Relaxed surfaces of NiFe3Al4 (P4/mmm)

Miller indices refer to the conventional cell with roughly a = 6.0 Å, c = 2.7 Å. A slab's termination, or an adsorbate's site, needn't be the most stable one. Unless it was free, the lattice is the bulk crystal's, which may come from another functional.

A (201) slab (24 Al, 18 Fe and 6 Ni atoms), relaxed in r2SCAN with the first 16 atoms held:
48
Lattice="5.892 0 0 0 8.1438 0 0 0 24.39" pbc="T T F"
Al 1.473 4.364 11.135
Al 4.419 4.364 11.135
Al 1.473 0.403 11.202
Al 4.419 0.403 11.202
Fe 0 2.384 11.168
Fe 2.946 2.384 11.168
Fe 0 6.456 11.168
Fe 2.946 6.456 11.168
Al 1.473 2.463 13.148
Al 4.419 2.463 13.148
Ni 0 0.464 13.201
Ni 2.946 0.464 13.201
Fe 0 4.536 13.201
Fe 2.946 4.536 13.201
Al 1.473 6.608 13.255
Al 4.419 6.608 13.255
Al 1.473 3.987 6.924
Al 4.419 3.987 6.924
Al 1.473 8.071 6.937
Al 4.419 8.071 6.937
Fe 0 6.006 7.067
Fe 2.946 6.006 7.067
Fe 0 1.936 7.233
Fe 2.946 1.936 7.233
Fe 0 0.289 9.078
Fe 2.946 0.289 9.078
Ni 0 4.359 9.067
Ni 2.946 4.359 9.067
Al 1.473 6.343 9.136
Al 4.419 6.343 9.136
Al 1.473 2.361 9.211
Al 4.419 2.361 9.211
Al 1.473 0.486 15.164
Al 4.419 0.486 15.164
Fe 0 6.673 15.229
Fe 2.946 6.673 15.229
Fe 0 2.549 15.3
Fe 2.946 2.549 15.3
Al 1.473 4.686 15.275
Al 4.419 4.686 15.275
Fe 0 0.823 17.171
Fe 2.946 0.823 17.171
Ni 0 4.777 17.204
Ni 2.946 4.777 17.204
Al 1.473 6.778 17.268
Al 4.419 6.778 17.268
Al 1.473 2.849 17.467
Al 4.419 2.849 17.467

A (110) slab (24 Al, 18 Fe and 6 Ni atoms), relaxed in r2SCAN:
48
Lattice="5.5921 0 0 0 8.3525 0 0 0 24.6696" pbc="T T F"
Al 1.378 0.125 6.946
Al 4.214 0.125 6.946
Al 1.344 4.191 7.035
Al 4.248 4.191 7.035
Fe 2.796 2.183 7.088
Ni 0 2.138 7.247
Fe 0 6.34 7.214
Fe 2.796 6.308 7.164
Fe 2.796 4.163 9.128
Fe 2.796 8.334 9.147
Al 1.387 2.127 9.225
Al 4.205 2.127 9.225
Ni 0 4.175 9.162
Fe 0 8.337 9.172
Al 1.398 6.201 9.303
Al 4.194 6.201 9.303
Al 1.412 4.187 11.226
Al 4.18 4.187 11.226
Fe 0 2.06 11.32
Fe 2.796 2.065 11.31
Ni 0 6.239 11.324
Fe 2.796 6.234 11.305
Al 1.414 8.289 11.311
Al 4.178 8.289 11.311
Fe 0 4.135 13.348
Ni 0 8.309 13.343
Al 1.412 2.009 13.441
Al 4.18 2.009 13.441
Fe 2.796 4.131 13.358
Al 1.414 6.259 13.356
Al 4.178 6.259 13.356
Fe 2.796 8.315 13.363
Al 1.387 4.069 15.443
Al 4.205 4.069 15.443
Al 1.398 8.348 15.364
Al 4.194 8.348 15.364
Ni 0 2.021 15.505
Fe 2.796 2.032 15.54
Fe 0 6.211 15.496
Fe 2.796 6.214 15.521
Ni 0 4.058 17.421
Fe 0 8.209 17.453
Fe 2.796 8.24 17.503
Al 1.344 2.005 17.633
Al 4.248 2.005 17.633
Fe 2.796 4.013 17.579
Al 1.378 6.071 17.721
Al 4.214 6.071 17.721

A (320) slab (56 Al, 42 Fe and 14 Ni atoms), relaxed in r2SCAN:
112
Lattice="5.5921 0 0 0 21.2752 0 0 0 25.6169" pbc="T T F"
Fe 2.796 19.837 7.143
Fe 0 19.9 7.137
Al 1.34 17.71 7.439
Al 4.252 17.71 7.439
Al 1.39 6.772 7.592
Al 4.203 6.772 7.592
Fe 2.796 15.719 7.842
Fe 2.796 4.85 7.938
Ni 0 4.85 7.981
Ni 0 15.687 7.984
Al 1.383 13.637 8.107
Al 4.21 13.637 8.107
Al 1.392 2.842 8.167
Al 4.2 2.842 8.167
Fe 2.796 0.721 8.552
Fe 0 0.751 8.595
Fe 0 11.554 8.817
Fe 2.796 11.567 8.801
Al 1.409 9.414 9.069
Al 4.183 9.414 9.069
Al 1.399 19.961 9.252
Al 4.193 19.961 9.252
Ni 0 7.417 9.485
Fe 2.796 7.393 9.471
Fe 2.796 17.933 9.497
Ni 0 17.945 9.555
Al 1.389 5.35 9.936
Al 4.203 5.35 9.936
Al 1.389 15.954 9.95
Al 4.203 15.954 9.95
Fe 0 3.229 10.334
Fe 2.796 3.235 10.323
Fe 0 13.861 10.321
Fe 2.796 13.854 10.305
Al 1.424 1.134 10.727
Al 4.169 1.134 10.727
Al 1.392 11.815 10.913
Al 4.2 11.815 10.913
Ni 0 9.788 11.117
Fe 2.796 9.813 11.137
Ni 0 20.419 11.215
Fe 2.796 20.406 11.2
Al 1.413 7.797 11.496
Al 4.179 7.797 11.496
Al 1.416 18.391 11.536
Al 4.176 18.391 11.536
Fe 0 5.711 12.026
Fe 2.796 5.711 12.015
Fe 0 16.322 12.012
Fe 2.796 16.324 12
Al 1.408 3.623 12.446
Al 4.184 3.623 12.446
Al 1.416 14.246 12.427
Al 4.176 14.246 12.427
Ni 0 1.576 12.712
Fe 2.796 1.597 12.746
Fe 2.796 12.242 12.869
Ni 0 12.263 12.903
Al 1.408 10.216 13.169
Al 4.184 10.216 13.169
Al 1.416 20.869 13.189
Al 4.176 20.869 13.189
Fe 0 8.128 13.59
Fe 2.796 8.129 13.601
Fe 0 18.793 13.604
Fe 2.796 18.79 13.615
Al 1.413 6.042 14.12
Al 4.179 6.042 14.12
Al 1.416 16.723 14.08
Al 4.176 16.723 14.08
Ni 0 14.695 14.401
Fe 2.796 14.708 14.415
Fe 2.796 4.026 14.479
Ni 0 4.051 14.499
Al 1.392 2.024 14.702
Al 4.2 2.024 14.702
Al 1.424 12.705 14.888
Al 4.169 12.705 14.888
Fe 0 10.61 15.281
Fe 2.796 10.604 15.292
Fe 0 21.253 15.295
Fe 2.796 21.26 15.311
Al 1.389 8.489 15.679
Al 4.203 8.489 15.679
Al 1.389 19.16 15.665
Al 4.203 19.16 15.665
Ni 0 6.422 16.131
Fe 2.796 6.446 16.145
Ni 0 17.169 16.061
Fe 2.796 17.181 16.118
Al 1.399 15.153 16.364
Al 4.193 15.153 16.364
Al 1.409 4.425 16.546
Al 4.183 4.425 16.546
Fe 0 2.285 16.799
Fe 2.796 2.272 16.815
Fe 0 13.088 17.021
Fe 2.796 13.118 17.063
Al 1.392 10.997 17.449
Al 4.2 10.997 17.449
Al 1.382 0.202 17.509
Al 4.21 0.202 17.509
Ni 0 8.989 17.635
Ni 0 19.427 17.631
Fe 2.796 8.99 17.678
Fe 2.796 19.397 17.775
Al 1.39 7.067 18.024
Al 4.203 7.067 18.024
Al 1.34 17.405 18.176
Al 4.252 17.405 18.176
Fe 0 15.215 18.478
Fe 2.796 15.277 18.472

A (210) slab (32 Al, 24 Fe and 8 Ni atoms), relaxed in r2SCAN:
64
Lattice="5.5921 0 0 0 13.2254 0 0 0 24.6899" pbc="T T F"
Fe 2.796 11.691 6.997
Fe 0 11.626 7.118
Al 1.342 0.57 7.604
Al 4.25 0.57 7.604
Al 1.388 7.443 7.75
Al 4.204 7.443 7.75
Fe 2.796 9.381 8.196
Ni 0 9.336 8.338
Fe 2.796 2.463 8.375
Ni 0 2.469 8.528
Al 1.387 4.479 8.991
Al 4.206 4.479 8.991
Al 1.411 11.216 9.132
Al 4.181 11.216 9.132
Fe 0 6.543 9.621
Fe 2.796 6.544 9.611
Fe 2.796 0.027 9.727
Fe 0 0.006 9.757
Al 1.41 8.627 10.272
Al 4.182 8.627 10.272
Al 1.385 1.996 10.462
Al 4.207 1.996 10.462
Ni 0 3.942 11.045
Fe 2.796 3.926 11.018
Ni 0 10.547 11.037
Fe 2.796 10.547 11.025
Al 1.411 5.866 11.662
Al 4.181 5.866 11.662
Al 1.412 12.488 11.727
Al 4.18 12.488 11.727
Fe 0 7.915 12.255
Fe 2.796 7.906 12.26
Fe 0 1.272 12.434
Fe 2.796 1.282 12.43
Al 1.411 3.321 13.028
Al 4.181 3.321 13.028
Al 1.412 9.925 12.963
Al 4.18 9.925 12.963
Ni 0 5.246 13.645
Fe 2.796 5.261 13.671
Ni 0 11.866 13.652
Fe 2.796 11.866 13.664
Al 1.385 7.191 14.228
Al 4.207 7.191 14.228
Al 1.41 0.561 14.417
Al 4.182 0.561 14.417
Fe 0 9.181 14.933
Fe 2.796 9.161 14.963
Fe 0 2.644 15.069
Fe 2.796 2.643 15.078
Al 1.411 11.197 15.557
Al 4.181 11.197 15.557
Al 1.387 4.709 15.698
Al 4.206 4.709 15.698
Ni 0 6.718 16.162
Fe 2.796 6.725 16.314
Ni 0 13.077 16.352
Fe 2.796 13.032 16.494
Al 1.388 1.744 16.939
Al 4.204 1.744 16.939
Al 1.342 8.618 17.086
Al 4.25 8.618 17.086
Fe 0 10.787 17.572
Fe 2.796 10.722 17.693
